Relaxed crystal structures

Cu2RhO2F (P63/mmc), relaxed in r2SCAN:
{"group": "P6_3/mmc", "cell": {"a": 2.972, "c": 17.34}, "sites": [["Cu", "4f", "1/3", "2/3", 0.6613], ["Rh", "2a", 0, 0, 0], ["O", "4e", 0, 0, 0.1094], ["F", "2c", "1/3", "2/3", 0.25]]}

Cu2RhO2F (R-3m), relaxed in r2SCAN:
{"group": "R-3m", "cell": {"a": 3.056, "c": 27.993}, "sites": [["Rh", "3a", 0, 0, 0], ["F", "3b", 0, 0, 0.5], ["Cu", "6c", 0, 0, 0.4351], ["O", "6c", 0, 0, 0.3701]]}

Cu2RhO2F (P-3m1), relaxed in r2SCAN:
{"group": "P-3m1", "cell": {"a": 3.011, "c": 8.837}, "sites": [["Rh", "1a", 0, 0, 0], ["F", "1b", 0, 0, 0.5], ["Cu", "2d", "1/3", "2/3", 0.3292], ["O", "2d", "1/3", "2/3", 0.1196]]}

Cu2RhO2F (C2/m), relaxed in r2SCAN:
{"group": "C2/m", "cell": {"a": 11.858, "b": 3.048, "c": 10.762, "beta": 131.09}, "sites": [["Cu", "2a", 0, 0, 0], ["Cu", "2c", 0, 0, 0.5], ["Cu", "4i", 0.2993, 0, 0.2165], ["Rh", "4i", 0.639, 0, 0.3407], ["O", "4i", 0.1507, 0, 0.2252], ["O", "4i", 0.1376, 0, 0.4677], ["F", "4i", 0.4114, 0, 0.1558]]}

CuF (Cmcm), relaxed in r2SCAN:
{"group": "Cmcm", "cell": {"a": 2.836, "b": 4.954, "c": 6.916}, "sites": [["Cu", "4a", 0, 0, 0], ["F", "4c", 0, 0.1305, 0.25]]}

Cu2RhO2F (C2/m), relaxed in r2SCAN:
{"group": "C2/m", "cell": {"a": 5.359, "b": 9.471, "c": 6.105, "beta": 109.14}, "sites": [["Cu", "2a", 0, 0, 0], ["Rh", "4g", 0, 0.3229, 0], ["Cu", "2d", 0.5, 0, 0.5], ["Cu", "4h", 0.5, 0.3157, 0.5], ["O", "8j", 0.3983, 0.3306, 0.1806], ["F", "4i", 0.4373, 0, 0.1885]]}

Cu2RhO2F (P21/m), relaxed in r2SCAN:
{"group": "P2_1/m", "cell": {"a": 5.865, "b": 3.049, "c": 8.641, "beta": 107.6}, "sites": [["Rh", "2e", 0.0237, 0.25, 0.1579], ["O", "2e", 0.1881, 0.75, 0.0751], ["O", "2e", 0.843, 0.75, 0.2252], ["F", "2e", 0.2742, 0.25, 0.3811], ["Cu", "2e", 0.5149, 0.75, 0.1295], ["Cu", "2e", 0.8124, 0.75, 0.4315]]}

Cu2RhO2F (Pnma), relaxed in r2SCAN:
{"group": "Pnma", "cell": {"a": 10.94, "b": 3.05, "c": 8.861}, "sites": [["Rh", "4c", 0.9322, 0.25, 0.124], ["O", "4c", 0.0557, 0.75, 0.1031], ["O", "4c", 0.8086, 0.75, 0.1279], ["F", "4c", 0.9444, 0.25, 0.3544], ["Cu", "4c", 0.1925, 0.75, 0.2216], ["Cu", "4c", 0.3092, 0.25, 0.0224]]}

Cu2RhO2F (P2/m), relaxed in r2SCAN:
{"group": "P2/m", "cell": {"a": 5.856, "b": 3.046, "c": 17.335, "beta": 106.89}, "sites": [["Rh", "1a", 0, 0, 0], ["Rh", "1c", 0, 0, 0.5], ["Rh", "2n", 0.0338, 0.5, 0.1566], ["O", "2m", 0.2027, 0, 0.1172], ["O", "2n", 0.8284, 0.5, 0.0394], ["O", "2m", 0.8518, 0, 0.1907], ["O", "2n", 0.173, 0.5, 0.4626], ["F", "2n", 0.2844, 0.5, 0.2659], ["F", "2m", 0.75, 0, 0.3915], ["Cu", "1e", 0.5, 0.5, 0], ["Cu", "1h", 0.5, 0.5, 0.5], ["Cu", "2m", 0.527, 0, 0.144], ["Cu", "2m", 0.8268, 0, 0.2949], ["Cu", "2n", 0.1963, 0.5, 0.359]]}

CuF (I4/mmm), relaxed in r2SCAN:
{"group": "I4/mmm", "cell": {"a": 8.806, "c": 2.819}, "sites": [["Cu", "8h", 0.1578, 0.1578, 0], ["F", "8i", 0.2921, 0, 0]]}

Cu2RhO2F (Cmcm), relaxed in r2SCAN:
{"group": "Cmcm", "cell": {"a": 10.577, "b": 5.168, "c": 5.594}, "sites": [["Rh", "4a", 0, 0, 0], ["O", "8g", 0.1267, 0.1281, 0.25], ["F", "4c", 0, 0.7095, 0.25], ["Cu", "8g", 0.2636, 0.9022, 0.25]]}

Cu2RhO2F (P-1), relaxed in r2SCAN:
{"group": "P-1", "cell": {"a": 3.068, "b": 5.884, "c": 31.748, "alpha": 95.4, "beta": 92.39, "gamma": 89.55}, "sites": [["Cu", "2i", 0.001, 0.2173, 0.4983], ["Cu", "2i", -0.0298, 0.4654, 0.4016], ["Cu", "2i", 0.1665, 0.076, 0.7932], ["Cu", "2i", 0.2334, 0.4147, 0.9589], ["Cu", "2i", 0.2989, 0.7515, 0.1215], ["Cu", "2i", 0.3625, 0.0572, 0.2779], ["Cu", "2i", 0.3724, 0.9554, 0.3541], ["Cu", "2i", 0.4804, 0.9687, 0.4565], ["Rh", "2i", 0.1329, 0.435, 0.7141], ["Rh", "2i", 0.2007, 0.7471, 0.8777], ["Rh", "2i", 0.2664, 0.0847, 0.0408], ["Rh", "2i", 0.3325, 0.4198, 0.204], ["O", "2i", 0.1618, 0.3645, 0.7756], ["O", "2i", 0.1726, 0.7962, 0.8145], ["O", "2i", 0.2286, 0.699, 0.9408], ["O", "2i", 0.2385, 0.1316, 0.9776], ["O", "2i", 0.2943, 0.0366, 0.1039], ["O", "2i", 0.3041, 0.4699, 0.1406], ["O", "2i", 0.3607, 0.354, 0.2655], ["O", "2i", 0.3697, 0.784, 0.3021], ["F", "2i", 0.0231, 0.4807, 0.4612], ["F", "2i", 0.1074, 0.5725, 0.6574], ["F", "2i", 0.3412, 0.1741, 0.4015], ["F", "2i", 0.4406, 0.2691, 0.594]]}

Cu2RhO2F (P21/m), relaxed in r2SCAN+U:
{"group": "P2_1/m", "cell": {"a": 5.874, "b": 3.045, "c": 8.654, "beta": 107.38}, "sites": [["Rh", "2e", 0.0254, 0.25, 0.1576], ["O", "2e", 0.1873, 0.75, 0.0735], ["O", "2e", 0.8472, 0.75, 0.2258], ["F", "2e", 0.276, 0.25, 0.3782], ["Cu", "2e", 0.5171, 0.75, 0.1294], ["Cu", "2e", 0.8122, 0.75, 0.4329]]}

Cu2RhO2F (P-1), relaxed in r2SCAN+U:
{"group": "P-1", "cell": {"a": 3.068, "b": 5.902, "c": 31.774, "alpha": 95.79, "beta": 92.73, "gamma": 89.48}, "sites": [["Cu", "2i", -0.0012, 0.2165, 0.499], ["Cu", "2i", -0.0269, 0.4639, 0.4017], ["Cu", "2i", 0.1544, 0.0796, 0.7929], ["Cu", "2i", 0.2311, 0.4153, 0.9588], ["Cu", "2i", 0.3056, 0.7489, 0.1215], ["Cu", "2i", 0.3781, 0.0512, 0.2774], ["Cu", "2i", 0.3922, 0.9592, 0.3541], ["Cu", "2i", 0.4787, 0.9706, 0.4561], ["Rh", "2i", 0.1172, 0.4393, 0.7141], ["Rh", "2i", 0.1939, 0.7494, 0.8776], ["Rh", "2i", 0.2687, 0.084, 0.0408], ["Rh", "2i", 0.344, 0.4159, 0.2041], ["O", "2i", 0.1494, 0.3702, 0.7751], ["O", "2i", 0.1618, 0.7984, 0.8147], ["O", "2i", 0.2256, 0.7012, 0.9405], ["O", "2i", 0.2369, 0.1309, 0.9778], ["O", "2i", 0.3005, 0.0358, 0.1037], ["O", "2i", 0.3117, 0.4662, 0.1409], ["O", "2i", 0.3757, 0.3507, 0.2654], ["O", "2i", 0.3861, 0.7778, 0.302], ["F", "2i", 0.0106, 0.4787, 0.4609], ["F", "2i", 0.0851, 0.577, 0.6571], ["F", "2i", 0.3752, 0.1843, 0.4024], ["F", "2i", 0.4672, 0.2847, 0.5939]]}
